Relaxed surfaces of GdRu2B2 (Fddd)

Miller indices refer to the conventional cell with roughly a = 6.6 Å, b = 9.0 Å, c = 9.8 Å. A slab's termination, or an adsorbate's site, needn't be the most stable one. Unless it was free, the lattice is the bulk crystal's, which may come from another functional.

A (110) slab (16 B, 8 Gd and 16 Ru atoms, net moment 58.3 μB), relaxed in RPBE:
40
Lattice="5.6071 0 0 0 9.8905 0 0 0 25.3972" pbc="T T F"
B 1.929 1.369 8.083
B 4.733 8.522 8.083
Ru 3.406 0.11 8.702
Gd 3.398 3.61 8.705
Gd 0.595 6.28 8.705
Ru 0.602 9.78 8.702
Ru 0.555 2.695 8.762
Ru 3.359 7.196 8.762
B 4.829 1.225 9.694
B 2.025 8.665 9.694
B 1.189 3.662 10.422
B 3.993 6.229 10.422
Gd 2.486 1.195 11.335
Ru 2.675 4.805 11.302
Ru 5.479 5.085 11.302
Gd 5.29 8.695 11.335
Ru 5.291 2.369 11.375
Ru 2.488 7.522 11.375
B 4.056 3.765 12.402
B 1.252 6.126 12.402
B 0.143 1.18 12.995
B 2.946 8.71 12.995
Ru 4.515 2.577 14.022
Ru 1.711 7.314 14.022
Ru 1.523 0.14 14.096
Gd 1.712 3.75 14.062
Gd 4.516 6.141 14.062
Ru 4.327 9.75 14.096
B 3.009 1.283 14.975
B 0.206 8.607 14.975
B 4.977 3.72 15.703
B 2.173 6.171 15.703
Ru 3.644 2.251 16.636
Ru 0.84 7.64 16.636
Gd 0.8 1.335 16.693
Ru 0.793 4.835 16.695
Ru 3.596 5.056 16.695
Gd 3.604 8.555 16.693
B 2.269 3.576 17.314
B 5.073 6.314 17.314

A (110) slab with H added as an adsorbate (32 B, 16 Gd, 1 H and 32 Ru atoms, net moment 116.2 μB), relaxed in RPBE with the first 40 atoms held:
81
Lattice="-11.2141 0 0 -5.6071 -9.8905 0 0 0 25.3972" pbc="T T F"
B -14.892 -8.522 6.833
B -9.285 -8.522 6.833
B -6.481 -1.369 6.833
B -0.874 -1.369 6.833
Ru -13.415 -9.78 7.452
Ru -7.808 -9.78 7.452
Ru -10.659 -7.196 7.512
Ru -5.052 -7.196 7.512
Gd -13.423 -6.28 7.455
Gd -7.816 -6.28 7.455
Gd -10.619 -3.61 7.455
Gd -5.012 -3.61 7.455
Ru -7.856 -2.695 7.512
Ru -2.248 -2.695 7.512
Ru -10.612 -0.11 7.452
Ru -5.005 -0.11 7.452
B -11.992 -8.665 8.444
B -6.385 -8.665 8.444
B -9.189 -1.225 8.444
B -3.582 -1.225 8.444
B -10.025 -6.229 9.172
B -4.418 -6.229 9.172
B -12.828 -3.662 9.172
B -7.221 -3.662 9.172
Gd -14.335 -8.695 10.085
Gd -8.728 -8.695 10.085
Ru -11.53 -7.522 10.125
Ru -5.923 -7.522 10.125
Ru -8.539 -5.085 10.052
Ru -2.932 -5.085 10.052
Ru -11.342 -4.805 10.052
Ru -5.735 -4.805 10.052
Ru -8.727 -2.369 10.125
Ru -3.119 -2.369 10.125
Gd -11.531 -1.195 10.085
Gd -5.924 -1.195 10.085
B -12.765 -6.126 11.152
B -7.158 -6.126 11.152
B -9.962 -3.765 11.152
B -4.355 -3.765 11.152
B -8.25 -1.19 11.75
B -2.648 -1.188 11.747
B -11.057 -8.704 11.752
B -5.451 -8.698 11.751
Ru -15.277 -9.752 12.835
Ru -9.668 -9.754 12.844
Ru -12.305 -7.313 12.772
Ru -6.714 -7.31 12.783
Gd -3.891 -6.151 12.808
Gd -9.513 -6.139 12.797
Gd -12.301 -3.749 12.821
Gd -6.701 -3.742 12.808
Ru -9.506 -2.579 12.768
Ru -3.894 -2.581 12.774
Ru -6.867 -0.139 12.842
Ru -1.255 -0.139 12.827
B -13.803 -8.611 13.726
B -8.174 -8.626 13.745
B -10.993 -1.269 13.74
B -5.387 -1.283 13.727
B -9.054 -3.739 14.439
B -11.84 -6.183 14.459
B -6.209 -6.193 14.453
B -3.432 -3.726 14.454
Gd -16.021 -8.585 15.439
Gd -10.392 -8.561 15.44
Ru -13.173 -7.651 15.389
Ru -7.578 -7.657 15.434
Ru -4.812 -5.071 15.441
Ru -7.623 -4.857 15.412
Ru -13.228 -4.849 15.439
Ru -10.364 -2.271 15.385
Ru -4.769 -2.268 15.384
Gd -7.603 -1.334 15.434
Gd -1.996 -1.313 15.429
Ru -10.419 -5.076 15.456
B -11.749 -3.589 16.05
B -6.151 -3.597 16.045
B -14.552 -6.335 16.066
B -8.927 -6.318 16.113
H -7.374 -8.993 16.528

A (110) slab with CO added as an adsorbate (32 B, 1 C, 16 Gd, 1 O and 32 Ru atoms, net moment 116.3 μB), relaxed in RPBE with the first 40 atoms held:
82
Lattice="-11.2141 0 0 -5.6071 -9.8905 0 0 0 25.3972" pbc="T T F"
B -14.892 -8.522 6.833
B -9.285 -8.522 6.833
B -6.481 -1.369 6.833
B -0.874 -1.369 6.833
Ru -13.415 -9.78 7.452
Ru -7.808 -9.78 7.452
Ru -10.659 -7.196 7.512
Ru -5.052 -7.196 7.512
Gd -13.423 -6.28 7.455
Gd -7.816 -6.28 7.455
Gd -10.619 -3.61 7.455
Gd -5.012 -3.61 7.455
Ru -7.856 -2.695 7.512
Ru -2.248 -2.695 7.512
Ru -10.612 -0.11 7.452
Ru -5.005 -0.11 7.452
B -11.992 -8.665 8.444
B -6.385 -8.665 8.444
B -9.189 -1.225 8.444
B -3.582 -1.225 8.444
B -10.025 -6.229 9.172
B -4.418 -6.229 9.172
B -12.828 -3.662 9.172
B -7.221 -3.662 9.172
Gd -14.335 -8.695 10.085
Gd -8.728 -8.695 10.085
Ru -11.53 -7.522 10.125
Ru -5.923 -7.522 10.125
Ru -8.539 -5.085 10.052
Ru -2.932 -5.085 10.052
Ru -11.342 -4.805 10.052
Ru -5.735 -4.805 10.052
Ru -8.727 -2.369 10.125
Ru -3.119 -2.369 10.125
Gd -11.531 -1.195 10.085
Gd -5.924 -1.195 10.085
B -12.765 -6.126 11.152
B -7.158 -6.126 11.152
B -9.962 -3.765 11.152
B -4.355 -3.765 11.152
B -11.031 -8.69 11.76
B -5.434 -8.668 11.774
B -8.228 -1.205 11.759
B -2.625 -1.201 11.753
Ru -9.628 -9.754 12.84
Ru -15.244 -9.75 12.817
Ru -12.305 -7.31 12.774
Ru -6.739 -7.288 12.831
Gd -9.534 -6.143 12.759
Gd -3.872 -6.146 12.8
Gd -12.309 -3.733 12.811
Gd -6.702 -3.7 12.775
Ru -9.524 -2.575 12.762
Ru -3.892 -2.585 12.775
Ru -6.835 -0.133 12.828
Ru -1.215 -0.128 12.797
B -13.778 -8.619 13.733
B -5.368 -1.274 13.725
B -10.984 -1.249 13.746
B -8.126 -8.66 13.774
B -9.053 -3.745 14.406
B -11.826 -6.194 14.46
B -6.127 -6.213 14.461
B -3.432 -3.738 14.453
Ru -7.596 -4.884 15.338
Gd -15.981 -8.608 15.413
Gd -10.406 -8.602 15.396
Ru -13.155 -7.656 15.397
Ru -10.4 -5.079 15.44
Ru -13.21 -4.857 15.432
Ru -10.358 -2.275 15.377
Ru -4.776 -2.283 15.377
Gd -7.603 -1.354 15.409
Ru -7.574 -7.675 15.54
Ru -4.784 -5.086 15.465
Gd -1.988 -1.368 15.498
B -11.735 -3.61 16.048
B -6.159 -3.621 16.024
B -14.523 -6.348 16.086
B -8.918 -6.252 16.133
C -7.603 -8.926 16.903
O -7.567 -9.849 17.694
